Relaxed structures from a DFT study of these cases:
- an O vacancy with added H near the interface of amorphous Al2O3 on amorphous InGaZnO4
- an O vacancy near the interface of amorphous Al2O3 on amorphous InGaZnO4

They can include metastable forms and reference structures, such as a clean host or a free molecule. Learned potentials proposed many of the starting structures, and made any amorphous part.

A periodic cell (Al52Ga20HIn20O157Zn20, charge +2, net moment 1 μB), relaxed in r2SCAN:
270
Lattice="11 0 0 0 11 0 0 0 25.6374" pbc="T T T"
O 7.577 9.449 0.148
O 0.245 9.976 0.189
O 5.597 7.162 0.304
In 2.585 4.044 0.505
Zn 3.538 0.628 0.677
Ga 8.083 3.566 0.713
Zn 7.103 0.191 0.904
O 9.01 5.173 1.028
Ga 5.723 5.405 0.965
In 3.588 7.635 0.961
O 1.434 7.738 1.048
In 9.374 9.066 1.107
O 6.086 3.262 1.181
O 3.874 5.469 1.234
In 10.976 6.144 1.203
O 3.324 9.866 1.501
O 3.13 2.303 1.607
O 0.424 0.981 1.724
Zn 10.936 2.925 1.675
O 9.063 2.517 1.845
Zn 1.45 9.761 1.835
O 0.972 4.472 2.132
O 5.776 0.318 2.363
O 8.685 10.651 2.374
O 9.621 7.486 2.513
Ga 5.751 2.141 2.592
O 6.408 5.644 2.739
Zn 8.428 5.823 2.927
Ga 10.284 0.356 3.03
O 4.325 7.76 2.981
Ga 2.8 2.083 3.413
O 0.297 9.739 3.418
In 4.229 9.919 3.453
O 1.033 6.735 3.593
Zn 8.836 2.877 3.744
O 7.096 2.122 3.861
O 4.549 2.749 3.862
Zn 4.995 4.772 3.916
O 2.81 0.379 4.029
Ga 1.333 4.906 3.962
Ga 10.707 7.975 3.966
O 9.351 4.628 4.239
Zn 2.876 7.159 4.169
In 7.319 10.968 4.228
O 1.552 3.037 4.305
In 6.015 7.392 4.308
O 10.083 1.449 4.487
O 3.197 5.232 4.511
O 5.951 9.452 4.496
O 7.911 6.972 4.997
Zn 1.535 10.212 4.988
O 2.918 8.866 5.051
Ga 5.703 2.506 5.502
O 6.163 4.318 5.46
O 8.758 10.086 5.46
Zn 0.148 2.996 5.69
O 10.65 8.154 5.753
O 0.865 4.978 5.88
O 6.562 0.975 5.997
In 8.273 5.077 5.955
O 5.006 6.877 6.105
In 2.804 4.164 6.412
In 9.77 0.567 6.486
O 4.125 2.423 6.575
In 8.656 8.294 6.619
O 0.827 10.793 6.71
Zn 0.276 6.582 6.757
In 3.834 8.367 6.902
O 9.719 2.666 6.997
Zn 2.711 0.999 7.099
O 1.501 2.604 7.169
O 4.097 10.465 7.304
Zn 5.643 5.471 7.351
O 9.388 6.354 7.394
O 1.735 7.739 7.598
O 7.39 4.465 7.75
In 6.306 10.885 7.716
O 7.019 8.886 7.828
Ga 0.803 9.346 7.892
O 8.413 0.457 8.125
O 4.012 4.583 8.072
In 8.054 2.585 8.46
Ga 4.388 2.759 8.549
O 10.095 9.083 8.601
O 6.047 1.922 8.664
In 0.23 3.099 8.787
Zn 8.467 5.558 9.006
O 4.171 8.383 9.028
O 3.273 1.244 9.119
Ga 3.827 10.28 9.218
O 5.95 6.16 9.252
O 1.92 9.821 9.357
O 10.876 1.202 9.612
O 9.393 3.848 9.595
Zn 2.26 7.652 9.562
In 6.278 8.198 9.665
O 5.609 10.477 9.885
O 1.715 3.93 9.968
In 9.306 10.93 9.964
Zn 1.583 0.568 10.12
Ga 9.982 7.916 10.107
O 8.319 7.082 10.235
Ga 4.685 5.309 10.266
O 4.55 3.438 10.386
O 0.504 6.969 10.367
Zn 6.059 1.387 10.605
O 8.023 1.512 10.592
O 3.206 6.434 10.741
Ga 2.875 3.007 11.15
O 9.763 9.381 11.288
In 9.213 2.876 11.59
In 1.261 5.382 11.554
O 2.174 1.412 11.713
Zn 7.521 6.244 11.929
O 5.89 8.5 11.927
O 3.384 9.371 11.85
O 5.436 5.928 11.983
Ga 4.222 7.535 11.953
O 10.969 3.726 12.123
O 5.197 1.309 12.325
Zn 5.022 10.381 12.319
O 8.105 4.484 12.39
O 2.811 4.216 12.515
O 10.133 1.189 12.805
Ga 0.97 1.3 13.075
Ga 9.785 8.875 13.059
O 8.287 7.694 13.208
Zn 4.303 4.96 13.341
Ga 2.281 9.114 13.319
O 0.553 8.253 13.419
O 3.262 7.317 13.495
O 0.659 5.573 13.677
Ga 6.672 8.423 13.722
Ga 5.858 2.105 13.805
O 7.706 2.208 13.913
Al 0.045 3.971 13.86
O 1.512 10.76 13.921
O 6.266 10.189 14.024
Al 7.833 4.028 14.057
O 5.822 3.949 14.171
O 1.023 2.602 14.369
O 9.457 9.907 14.528
In 9.297 1.04 14.738
Al 0.673 6.965 14.658
O 9.539 3.833 14.821
O 7.501 5.487 15.07
O 5.696 7.579 15.147
O 3.092 9.208 15.12
Al 3.676 7.473 15.298
O 4.095 5.647 15.354
O 5.288 1.399 15.48
Al 5.79 5.305 15.649
O 10.197 7.216 15.582
Al 1.916 10.421 15.64
Al 6.218 10.879 15.633
O 1.981 6.772 15.79
O 3.063 3.363 15.974
Al 8.645 6.463 16.025
Al 9.765 8.943 15.985
Al 1.4 2.514 16.129
O 7.87 0.258 16.186
Al 2.499 5.056 16.156
O 8.131 8.187 16.324
O 0.417 9.626 16.335
O 2.226 0.975 16.35
O 10.54 1.863 16.495
O 0.732 4.248 16.451
Al 4.507 2.608 16.566
Al 9.87 3.595 16.651
Al 6.411 8.069 16.837
O 5.55 9.725 16.772
O 5.691 3.923 16.892
O 8.098 2.827 17.172
O 8.971 5.15 17.199
O 6.631 6.242 17.334
O 3.99 7.659 17.306
Al 7.284 4.342 17.589
Al 7.992 1.164 17.674
O 2.648 10.116 17.701
Al 4.159 9.332 17.758
O 2.626 5.25 17.93
Al 0.902 9.534 18.033
Al 2.495 0.927 18.221
O 4.189 1.757 18.15
O 1.533 2.503 18.189
Al 2.776 6.916 18.399
O 10.282 3.497 18.519
Al 1.156 4.321 18.486
O 10.149 9.031 18.524
O 6.6 0.534 18.59
Al 10.835 1.803 18.618
O 6.712 8.401 18.641
O 0.737 0.166 18.791
O 9.299 0.823 18.783
O 0.139 5.763 18.838
O 1.413 8.007 18.752
Al 9.485 5.048 19.131
Al 7.222 6.724 19.071
O 7.514 4.7 19.319
O 8.943 6.805 19.339
Al 10.673 7.409 19.278
Al 5.428 1.6 19.369
O 4.545 9.434 19.516
Al 6.378 9.888 19.606
Al 9.49 10.274 19.604
O 3.513 6.773 20.035
O 2.734 0.456 20.177
O 1.923 4.275 20.319
O 6.068 6.382 20.388
O 7.963 10.101 20.426
O 0.334 1.96 20.545
O 6.108 2.833 20.452
Al 0.997 0.332 20.655
O 5.404 0.489 20.779
Al 6.25 4.641 20.808
Al 4.901 7.643 20.812
O 9.835 4.649 20.884
O 10.99 7.367 21.042
O 10.573 10.265 20.977
Al 3.902 10.415 20.969
Al 2.983 5.473 21.098
Al 1.345 3.054 21.43
O 5.997 8.958 21.391
O 4.44 4.586 21.701
O 2.963 8.904 21.712
Al 6.553 1.6 21.803
Al 10.993 5.67 21.863
Al 1.418 7.954 21.927
Al 8.855 3.727 21.96
O 8.302 2.051 22.083
Al 7.496 9.65 22.06
O 7.378 4.704 22.225
O 1.8 6.235 22.201
O 1.184 0.132 22.449
O 2.727 2.411 22.465
O 0.511 3.999 22.639
O 4.476 7.17 22.584
Al 10.568 10.252 22.788
O 6.924 0.115 22.911
Al 4.171 3.351 22.938
O 8.971 9.195 22.904
O 3.949 10.815 22.91
H 5.066 6.557 23.03
O 5.629 2.353 23.126
O 9.745 6.025 23.187
Al 2.501 0.828 23.285
O 0.434 8.671 23.292
Al 3.87 8.726 23.348
Al 9.438 7.683 23.716
Al 8.776 1.768 23.839
O 9.21 3.64 23.811
Al 7.96 5.373 23.811
Al 5.465 10.957 23.887
O 10.051 0.552 24.013
O 7.69 7.145 24.083
O 5.415 9.202 24.173
Al 10.979 3.986 24.299
O 2.735 8.383 24.605
O 4.145 3.563 24.687
O 2.108 0.749 24.948
Al 5.804 2.71 25.009
O 6.85 4.593 25.03
Al 6.611 8.203 25.03
Al 0.972 8.461 25.06
O 7.621 1.957 25.172
O 0.97 5.134 25.18
O 5.254 0.925 25.318
O 0.173 2.584 25.318
O 10.221 7.692 25.312
Al 0.389 0.797 25.491

A periodic cell (Al52Ga20HIn20O157Zn20, charge +2, net moment 1 μB), relaxed in r2SCAN:
270
Lattice="11 0 0 0 11 0 0 0 25.6374" pbc="T T T"
O 7.575 9.451 0.148
O 0.241 9.973 0.194
O 5.603 7.177 0.334
In 2.573 4.047 0.508
Zn 3.534 0.63 0.681
Ga 8.086 3.575 0.707
Zn 7.092 0.189 0.899
O 8.998 5.184 1.04
Ga 5.72 5.416 0.979
In 3.587 7.64 0.967
O 1.431 7.738 1.05
In 9.366 9.066 1.107
O 6.086 3.28 1.186
O 3.868 5.474 1.229
In 10.966 6.147 1.2
O 3.321 9.867 1.504
O 3.126 2.307 1.609
O 0.425 0.976 1.728
Zn 10.948 2.92 1.682
O 9.071 2.523 1.831
Zn 1.447 9.754 1.838
O 0.968 4.481 2.131
O 5.773 0.325 2.363
O 8.684 10.652 2.378
O 9.621 7.491 2.517
Ga 5.753 2.149 2.591
O 6.402 5.65 2.753
Zn 8.426 5.83 2.937
Ga 10.284 0.352 3.033
O 4.319 7.762 2.988
Ga 2.801 2.087 3.415
O 0.299 9.74 3.424
In 4.228 9.921 3.455
O 1.033 6.739 3.6
Zn 8.84 2.88 3.732
O 7.099 2.127 3.856
O 4.55 2.752 3.863
Zn 4.992 4.775 3.926
O 2.813 0.384 4.034
Ga 1.33 4.91 3.963
Ga 10.707 7.978 3.97
O 9.354 4.627 4.241
Zn 2.874 7.162 4.178
In 7.319 10.972 4.223
O 1.544 3.04 4.297
In 6.015 7.395 4.307
O 10.081 1.451 4.484
O 3.194 5.233 4.516
O 5.953 9.455 4.492
O 7.912 6.971 4.997
Zn 1.536 10.217 4.99
O 2.919 8.871 5.056
Ga 5.701 2.508 5.503
O 6.163 4.318 5.465
O 8.756 10.088 5.458
Zn 0.146 2.997 5.687
O 10.65 8.158 5.757
O 0.863 4.979 5.883
O 6.559 0.976 5.992
In 8.275 5.076 5.956
O 5.006 6.879 6.104
In 2.801 4.169 6.418
In 9.769 0.569 6.482
O 4.123 2.428 6.576
In 8.654 8.296 6.619
O 0.826 10.797 6.71
Zn 0.275 6.584 6.758
In 3.836 8.37 6.904
O 9.719 2.667 6.996
Zn 2.71 1.002 7.099
O 1.5 2.605 7.166
Zn 5.644 5.472 7.349
O 4.098 10.469 7.306
O 9.388 6.356 7.395
O 1.736 7.74 7.596
In 6.304 10.888 7.714
O 7.391 4.466 7.751
O 7.018 8.89 7.828
Ga 0.802 9.347 7.888
O 8.412 0.459 8.121
O 4.013 4.587 8.076
In 8.056 2.587 8.458
Ga 4.388 2.761 8.549
O 10.094 9.084 8.595
O 6.048 1.924 8.66
In 0.231 3.098 8.786
Zn 8.468 5.558 9.005
O 4.171 8.387 9.03
O 3.271 1.247 9.121
O 5.949 6.162 9.248
Ga 3.826 10.284 9.22
O 1.918 9.823 9.355
O 10.874 1.204 9.617
O 9.396 3.848 9.593
Zn 2.258 7.656 9.561
In 6.279 8.2 9.664
O 5.606 10.482 9.889
O 1.719 3.927 9.964
In 9.305 10.928 9.958
Zn 1.579 0.567 10.125
Ga 9.981 7.915 10.1
O 8.319 7.082 10.232
Ga 4.683 5.31 10.259
O 4.553 3.438 10.385
O 0.503 6.968 10.36
Zn 6.059 1.395 10.603
O 8.024 1.513 10.59
O 3.205 6.436 10.737
Ga 2.878 3.003 11.148
O 9.764 9.38 11.281
In 1.266 5.383 11.547
In 9.219 2.874 11.585
O 2.176 1.41 11.717
Zn 7.518 6.24 11.925
Ga 4.221 7.539 11.948
O 5.889 8.5 11.919
O 3.383 9.375 11.851
O 5.435 5.929 11.977
O 10.971 3.731 12.115
O 5.195 1.316 12.321
Zn 5.028 10.385 12.305
O 8.106 4.482 12.387
O 2.812 4.215 12.511
O 10.141 1.198 12.809
Ga 9.786 8.87 13.048
Ga 0.979 1.302 13.087
O 8.287 7.689 13.201
Zn 4.298 4.969 13.335
Ga 2.283 9.123 13.322
O 0.556 8.257 13.414
O 3.265 7.315 13.491
O 0.666 5.575 13.671
Ga 6.674 8.425 13.713
Ga 5.857 2.109 13.801
O 7.706 2.21 13.917
Al 0.049 3.975 13.85
O 1.51 10.762 13.937
O 6.28 10.197 14.004
Al 7.842 4.027 14.055
O 5.817 3.952 14.167
O 1.032 2.614 14.371
O 9.448 9.905 14.512
In 9.303 1.04 14.736
Al 0.679 6.967 14.651
O 9.548 3.841 14.818
O 7.5 5.478 15.074
O 5.696 7.584 15.134
O 3.096 9.209 15.119
Al 3.683 7.474 15.29
O 4.099 5.65 15.36
O 5.29 1.398 15.473
Al 5.787 5.277 15.64
O 10.196 7.212 15.564
Al 6.233 10.883 15.614
Al 1.916 10.418 15.661
O 1.985 6.777 15.786
O 3.065 3.373 15.988
Al 8.649 6.458 16.019
Al 9.757 8.938 15.962
Al 1.402 2.52 16.132
O 7.879 0.259 16.182
Al 2.507 5.068 16.17
O 2.232 0.985 16.345
O 8.129 8.178 16.322
O 0.398 9.622 16.338
O 10.542 1.866 16.49
O 0.738 4.255 16.47
Al 4.502 2.597 16.568
Al 9.869 3.595 16.651
O 5.566 9.729 16.746
Al 6.401 8.06 16.828
O 5.693 3.909 16.893
O 8.106 2.831 17.158
O 8.977 5.154 17.2
O 6.63 6.23 17.339
O 4.008 7.675 17.306
Al 7.287 4.343 17.582
Al 7.995 1.17 17.668
Al 4.155 9.367 17.712
O 2.619 10.108 17.656
O 2.63 5.272 17.947
Al 0.889 9.523 18.036
Al 2.486 0.921 18.223
O 4.181 1.75 18.152
O 1.527 2.498 18.191
Al 2.813 6.937 18.419
O 10.277 3.492 18.52
Al 1.148 4.321 18.471
O 10.153 9.018 18.549
O 6.604 0.555 18.588
Al 10.831 1.798 18.623
O 6.705 8.393 18.63
O 0.736 0.16 18.79
O 9.295 0.811 18.782
O 0.137 5.76 18.845
O 1.431 8.007 18.774
Al 9.485 5.041 19.138
Al 7.229 6.73 19.063
O 7.53 4.684 19.314
Al 10.678 7.403 19.293
Al 5.418 1.601 19.373
O 8.945 6.8 19.355
O 4.553 9.577 19.428
Al 6.359 9.892 19.554
Al 9.467 10.261 19.61
O 3.56 6.765 20.063
O 2.721 0.45 20.186
O 1.908 4.242 20.298
O 6.116 6.364 20.412
O 7.929 10.068 20.416
O 6.087 2.85 20.455
O 0.316 1.948 20.551
Al 0.987 0.32 20.655
O 5.401 0.52 20.801
Al 6.297 4.628 20.802
O 9.841 4.641 20.892
Al 3.923 10.405 20.946
Al 4.939 7.535 20.956
O 10.549 10.27 20.981
Al 2.952 5.435 21.051
O 0.004 7.358 21.056
Al 1.331 3.038 21.43
O 5.92 8.969 21.398
O 4.406 4.62 21.741
O 2.988 8.889 21.712
Al 6.545 1.609 21.805
Al 10.988 5.671 21.874
Al 1.436 7.953 21.938
Al 8.878 3.716 21.983
O 8.295 2.047 22.081
Al 7.458 9.646 22.056
O 7.392 4.683 22.231
O 1.831 6.229 22.193
O 1.172 0.116 22.449
O 2.715 2.4 22.465
O 0.525 4.008 22.64
O 4.616 7.188 22.728
Al 10.551 10.248 22.788
O 6.92 0.119 22.912
Al 4.153 3.344 22.942
O 8.95 9.194 22.893
O 3.945 10.812 22.914
O 5.616 2.353 23.131
H 4.444 6.31 23.076
O 9.728 6.023 23.186
Al 2.493 0.811 23.278
O 0.424 8.664 23.292
Al 3.881 8.762 23.368
Al 9.43 7.687 23.716
Al 8.763 1.754 23.839
O 9.237 3.605 23.818
Al 7.926 5.402 23.8
Al 5.458 10.994 23.892
O 10.048 0.55 24.022
O 7.688 7.163 24.089
O 5.409 9.249 24.211
Al 10.992 3.973 24.303
O 2.727 8.372 24.596
O 4.136 3.582 24.686
O 2.112 0.722 24.944
Al 5.801 2.732 25.015
O 6.85 4.595 25.024
Al 6.595 8.21 25.026
Al 0.966 8.46 25.061
O 7.612 1.961 25.172
O 0.963 5.145 25.176
O 5.244 0.954 25.329
O 0.233 2.585 25.327
O 10.217 7.693 25.312
Al 0.397 0.791 25.495

A periodic cell (Al52Ga20HIn20O157Zn20, charge +2, net moment 1 μB), relaxed in r2SCAN:
270
Lattice="11 0 0 0 11 0 0 0 25.6374" pbc="T T T"
O 7.593 9.555 0.185
O 0.265 9.943 0.166
Ga 8.257 3.718 0.408
O 5.605 7.175 0.416
In 2.534 4 0.496
Zn 3.572 0.604 0.693
Zn 7.153 0.345 0.871
In 3.54 7.566 1.047
O 8.867 5.338 1.078
Ga 5.666 5.352 1.079
O 1.382 7.746 1.084
In 9.405 9.107 1.073
O 5.987 3.316 1.18
In 10.898 6.157 1.21
O 3.814 5.436 1.265
O 3.329 9.838 1.519
O 3.111 2.276 1.623
O 9.114 2.635 1.641
O 0.424 0.953 1.709
Zn 0.016 2.886 1.691
Zn 1.451 9.722 1.829
O 0.921 4.506 2.151
O 5.8 0.357 2.342
O 8.725 10.698 2.366
O 9.625 7.554 2.519
Ga 5.775 2.185 2.581
O 6.348 5.654 2.831
Zn 8.389 5.863 2.974
O 4.287 7.746 3.037
Ga 10.323 0.338 3.056
Ga 2.825 2.086 3.43
O 0.34 9.752 3.448
In 4.238 9.921 3.457
Zn 8.855 2.917 3.553
O 1.032 6.753 3.649
O 7.144 2.15 3.821
O 4.569 2.75 3.881
Zn 4.964 4.772 3.986
Ga 1.312 4.915 3.973
Ga 10.71 8.002 3.979
O 2.846 0.39 4.066
O 9.354 4.619 4.226
In 7.331 10.99 4.169
O 1.555 3.041 4.292
Zn 2.858 7.167 4.25
In 6.008 7.392 4.317
O 5.983 9.452 4.448
O 10.079 1.494 4.45
O 3.173 5.235 4.563
O 7.916 6.948 4.981
Zn 1.564 10.234 5.011
O 2.936 8.886 5.096
O 8.758 10.093 5.423
Ga 5.695 2.501 5.511
O 6.158 4.307 5.502
Zn 0.131 2.989 5.66
O 10.646 8.172 5.773
O 0.837 4.964 5.895
O 6.549 0.962 5.955
In 8.287 5.041 5.952
O 5.011 6.881 6.118
In 2.779 4.165 6.442
In 9.752 0.58 6.452
O 4.119 2.429 6.591
In 8.641 8.294 6.594
O 0.812 10.803 6.716
Zn 0.263 6.582 6.756
In 3.842 8.363 6.933
O 9.713 2.67 6.994
Zn 2.71 0.996 7.102
O 1.49 2.591 7.157
Zn 5.653 5.457 7.342
O 4.108 10.47 7.323
O 9.374 6.357 7.386
O 1.729 7.729 7.607
In 6.304 10.89 7.693
O 7.399 4.457 7.76
O 7.01 8.891 7.813
Ga 0.79 9.338 7.875
O 8.411 0.456 8.106
O 4.013 4.588 8.097
In 8.06 2.582 8.465
Ga 4.394 2.751 8.549
O 10.091 9.083 8.608
O 6.05 1.909 8.65
In 0.226 3.097 8.769
Zn 8.467 5.563 9
O 3.266 1.248 9.13
O 4.168 8.386 9.053
O 5.95 6.167 9.24
Ga 3.826 10.286 9.233
O 1.913 9.822 9.345
O 10.857 1.225 9.649
O 9.402 3.856 9.593
Zn 2.244 7.663 9.576
In 6.285 8.202 9.66
O 5.605 10.478 9.909
In 9.302 10.918 9.947
O 1.71 3.919 9.963
Zn 1.562 0.561 10.11
Ga 9.98 7.91 10.105
Ga 4.667 5.304 10.219
O 8.315 7.08 10.236
O 4.562 3.428 10.385
O 0.502 6.967 10.39
Zn 6.065 1.391 10.602
O 8.027 1.514 10.583
O 3.197 6.423 10.737
Ga 2.878 2.985 11.125
O 9.767 9.374 11.287
In 9.234 2.877 11.568
In 1.274 5.373 11.56
O 2.179 1.394 11.706
O 3.38 9.354 11.845
Zn 7.51 6.227 11.918
Ga 4.223 7.52 11.945
O 5.888 8.492 11.934
O 5.43 5.917 11.961
O 10.963 3.756 12.141
O 5.206 1.299 12.328
Zn 5.031 10.371 12.284
O 8.101 4.469 12.387
O 2.809 4.18 12.505
O 10.143 1.197 12.788
Ga 9.787 8.843 13.045
Ga 0.979 1.292 13.066
O 8.283 7.671 13.211
Zn 4.311 4.927 13.292
Ga 2.28 9.093 13.312
O 0.555 8.227 13.436
O 3.259 7.31 13.494
O 0.741 5.544 13.734
Ga 6.674 8.424 13.717
Ga 5.869 2.08 13.811
O 7.713 2.203 13.935
Al 0.061 3.966 13.878
O 1.508 10.742 13.908
O 6.273 10.188 14.034
Al 7.858 4.018 14.057
O 5.812 3.929 14.167
O 1.017 2.575 14.38
O 9.458 9.895 14.498
In 9.318 1.028 14.714
Al 0.687 6.952 14.69
O 9.55 3.856 14.827
O 7.489 5.461 15.085
O 5.681 7.593 15.141
O 3.08 9.189 15.137
O 4.087 5.624 15.337
Al 3.691 7.456 15.283
O 5.304 1.39 15.497
Al 5.77 5.224 15.604
O 10.192 7.204 15.585
Al 1.895 10.406 15.621
Al 6.242 10.875 15.642
O 1.995 6.765 15.843
O 3.058 3.325 15.978
Al 8.635 6.453 16.038
Al 9.752 8.937 15.954
Al 1.382 2.479 16.146
Al 2.497 5.017 16.143
O 7.905 0.244 16.174
O 8.123 8.188 16.312
O 0.394 9.633 16.331
O 2.213 0.94 16.365
O 10.508 1.852 16.486
O 0.726 4.223 16.464
Al 4.504 2.585 16.583
Al 9.86 3.596 16.664
Al 6.404 8.047 16.824
O 5.561 9.733 16.801
O 5.682 3.916 16.906
O 8.1 2.857 17.157
O 8.977 5.16 17.223
O 6.658 6.254 17.341
O 4.02 7.638 17.313
Al 8.062 1.192 17.629
Al 7.283 4.375 17.586
Al 4.15 9.315 17.739
O 2.651 10.094 17.738
O 2.619 5.199 17.926
Al 0.877 9.531 18.027
Al 2.489 0.896 18.238
O 4.185 1.737 18.175
O 1.523 2.475 18.195
Al 2.722 6.886 18.305
O 6.632 0.594 18.505
O 10.273 3.481 18.54
Al 1.119 4.298 18.474
O 6.723 8.423 18.64
O 10.144 9.026 18.558
Al 10.836 1.794 18.692
O 1.387 7.978 18.659
O 0.742 0.147 18.809
O 9.296 0.807 18.807
O 0.116 5.741 18.855
Al 7.24 6.736 19.073
Al 9.467 5.02 19.215
O 7.485 4.73 19.325
Al 10.69 7.399 19.29
Al 5.462 1.612 19.365
O 8.949 6.812 19.408
O 4.604 9.378 19.546
Al 6.436 10.014 19.455
Al 9.479 10.255 19.637
O 3.443 6.778 19.976
O 2.758 0.339 20.202
O 1.823 4.267 20.317
O 5.961 6.407 20.287
O 7.925 10.044 20.428
O 0.34 1.913 20.541
O 6.116 2.834 20.454
Al 4.851 7.783 20.5
Al 1.006 0.289 20.674
O 5.524 0.406 20.695
Al 6.204 4.663 20.757
O 9.773 4.665 20.953
Al 2.97 5.422 21.002
O 0.174 7.364 21.021
O 10.537 10.275 21.015
Al 3.997 10.434 21.061
Al 1.263 3.044 21.449
O 4.404 4.549 21.616
O 6 8.727 21.618
Al 0.058 5.669 21.817
O 3.302 8.66 21.841
Al 6.655 1.716 21.852
Al 1.57 7.89 22.003
Al 7.505 9.604 22.086
O 1.922 6.166 22.238
O 8.278 2.405 22.27
O 7.168 4.934 22.288
O 1.21 0.089 22.444
O 2.656 2.416 22.436
Al 8.851 4.258 22.421
H 5.721 7.488 22.537
O 0.459 3.993 22.666
Al 10.601 10.188 22.827
O 4.003 10.983 22.808
O 6.96 0.138 22.877
Al 4.106 3.335 22.892
O 9.004 9.098 22.919
O 5.585 2.375 23.109
O 9.764 5.966 23.059
O 5.139 6.877 23.115
Al 2.514 0.822 23.27
O 0.616 8.702 23.284
Al 4.056 8.344 23.508
Al 6.551 5.832 23.69
Al 9.273 7.496 23.746
Al 5.447 0.028 23.848
Al 8.805 1.826 23.88
O 10.089 0.591 24.044
O 7.535 7.243 24.136
O 9.317 3.612 24.206
O 5.364 9.289 24.278
Al 0.09 3.984 24.365
O 4.03 3.545 24.637
O 2.786 8.112 24.639
O 2.174 0.59 24.93
Al 5.721 2.763 25.03
O 6.534 4.648 24.984
Al 0.984 8.389 25.044
O 7.555 2.003 25.158
O 0.96 5.227 25.209
Al 6.558 8.328 25.195
O 5.228 0.968 25.3
O 0.573 2.609 25.344
O 10.197 7.675 25.251
Al 0.477 0.774 25.486
